Relaxed structures: GaAs/Al0.3125Ga0.6875As0.5625Sb0.4375 on GaAs(001)

Each layer is strained to the substrate's lattice, and an alloy is one quasirandom cell.

Bulk Al0.3125Ga0.6875As0.5625Sb0.4375, strained in its (001) plane (5 Al, 9 As, 11 Ga and 7 Sb atoms), relaxed in r2SCAN+rVV10:
32
Lattice="7.9917 0 0 0 7.9917 0 0 0 12.0931" pbc="T T T"
Ga 3.901 0 0.643
Ga 3.918 3.996 0.625
Ga 0.09 3.885 0.733
Ga 0.104 0.102 0.752
As 2.04 0.033 2.199
Sb 5.962 0.036 2.216
Sb 5.964 3.949 2.213
As 2.039 3.958 2.195
Ga 2.01 6.002 3.568
Ga 2.087 1.981 3.684
Ga 6.002 5.985 3.768
Al 5.855 1.996 3.911
Sb 0.048 1.977 5.309
As 3.91 1.964 5.331
Sb 0.069 6.023 5.293
Sb 3.945 6.011 5.297
Ga 3.892 3.9 6.792
Al 3.973 0.098 6.902
Al 0.14 4.005 6.908
Al 0.01 0.002 7.009
As 2.028 0.029 8.378
As 5.954 0.047 8.384
As 2.05 3.961 8.382
Sb 5.965 3.978 8.356
Ga 2.089 5.993 9.739
Al 2.009 1.99 9.84
Ga 5.88 6.088 9.855
Ga 5.992 1.934 9.957
As 0.051 1.981 11.313
As 3.953 1.984 11.314
Sb 0.034 6.002 11.318
As 3.936 6.01 11.307

A superlattice of the two layers (6 Al, 36 As, 42 Ga and 12 Sb atoms), relaxed in r2SCAN:
96
Lattice="7.9917 0 0 0 7.9917 0 0 0 35.0949" pbc="T T T"
Ga 3.961 0.06 0.697
Ga 3.965 3.934 0.704
Ga 0.03 0.003 0.771
Ga 0.028 3.994 0.779
As 5.975 0.011 2.111
As 5.975 3.983 2.118
As 2.014 0.011 2.173
As 2.015 3.984 2.176
Ga 5.992 1.996 3.545
Ga 5.973 5.995 3.524
Ga 2 1.997 3.588
Ga 2.015 5.994 3.563
As 7.981 5.994 4.937
As 4.006 1.997 4.973
As 7.982 1.997 4.967
As 4.003 5.994 4.971
Ga 3.999 0 6.376
Ga 3.999 3.996 6.375
Ga 7.987 4.001 6.364
Ga 7.987 7.985 6.365
As 1.995 3.997 7.775
As 5.995 3.997 7.777
As 1.995 7.989 7.775
As 5.995 7.989 7.777
Ga 1.996 1.997 9.185
Ga 5.995 1.997 9.179
Ga 1.997 5.993 9.188
Ga 5.995 5.993 9.181
As 4.002 1.996 10.593
As 7.985 1.996 10.59
As 4.002 5.993 10.59
As 7.986 5.993 10.59
Ga 7.982 -0.001 11.998
Ga 4.005 3.998 12
Ga 7.983 3.994 11.995
Ga 4.006 7.987 12.003
As 1.995 3.997 13.381
As 5.998 3.997 13.425
As 1.995 7.987 13.383
As 5.998 7.987 13.433
Ga 2.001 1.997 14.772
Ga 5.995 2.001 14.84
Ga 1.984 5.991 14.786
Ga 6.005 5.988 14.854
As 0.037 1.998 16.211
As 3.965 2.002 16.209
As 3.96 5.987 16.207
As 0.034 5.987 16.255
Ga 0.081 0.019 17.639
Ga 3.915 3.999 17.622
Ga 3.93 7.986 17.601
Ga 0.097 3.969 17.654
As 2.024 0.018 19.098
As 2.021 3.975 19.147
Sb 5.982 0.022 19.163
Sb 5.985 3.962 19.158
Ga 2.014 6.017 20.503
Ga 2.053 1.97 20.588
Ga 6.003 5.982 20.722
Al 5.868 1.997 20.833
Sb 0.044 1.975 22.241
As 3.899 1.958 22.222
Sb 0.077 6.029 22.227
Sb 3.943 6.013 22.229
Ga 3.89 3.888 23.696
Al 3.972 0.106 23.811
Al 0.146 4.005 23.826
Al 0.009 0.005 23.932
As 2.031 0.032 25.285
As 5.951 0.052 25.289
As 2.055 3.959 25.29
Sb 5.965 3.979 25.258
Ga 2.084 5.994 26.639
Al 2.012 1.99 26.737
Ga 5.876 6.092 26.752
Ga 5.991 1.936 26.855
As 0.055 1.979 28.199
As 3.953 1.981 28.205
Sb 0.03 6.004 28.215
As 3.933 6.014 28.198
Ga 3.896 0 29.628
Ga 3.927 3.998 29.594
Ga 0.116 0.108 29.735
Ga 0.092 3.88 29.706
As 2.043 0.04 31.198
Sb 5.965 0.045 31.178
Sb 5.966 3.946 31.18
As 2.046 3.954 31.153
Ga 2.004 5.982 32.531
Ga 2.099 2.007 32.672
Ga 6.013 5.993 32.713
Al 5.838 1.994 32.874
Sb 0.06 5.99 34.248
Sb 3.957 5.989 34.228
Sb 0.033 2.002 34.254
As 3.921 2.001 34.322
